Relaxed crystal structures

AuAsO4 (C2/c), relaxed in r2SCAN:
{"group": "C2/c", "cell": {"a": 8.031, "b": 5.879, "c": 7.849, "beta": 96.33}, "sites": [["Au", "4c", 0.25, 0.25, 0], ["As", "4e", 0, 0.0658, 0.25], ["O", "8f", 0.0212, 0.2291, 0.0743], ["O", "8f", 0.1808, 0.0861, 0.7826]]}

AuAsO4 (C2/c), relaxed in HSEsol:
{"group": "C2/c", "cell": {"a": 7.926, "b": 6.074, "c": 7.729, "beta": 96.7}, "sites": [["Au", "4c", 0.25, 0.25, 0], ["As", "4e", 0, 0.0603, 0.25], ["O", "8f", 0.0233, 0.2184, 0.0746], ["O", "8f", 0.1816, 0.0851, 0.7862]]}

IrSb2 (P21/c), relaxed in r2SCAN:
{"group": "P2_1/c", "cell": {"a": 6.647, "b": 6.594, "c": 6.746, "beta": 114.76}, "sites": [["Ir", "4e", 0.2287, 0.0007, 0.21], ["Sb", "4e", 0.1555, 0.6372, 0.3225], ["Sb", "4e", 0.3505, 0.1338, 0.6223]]}
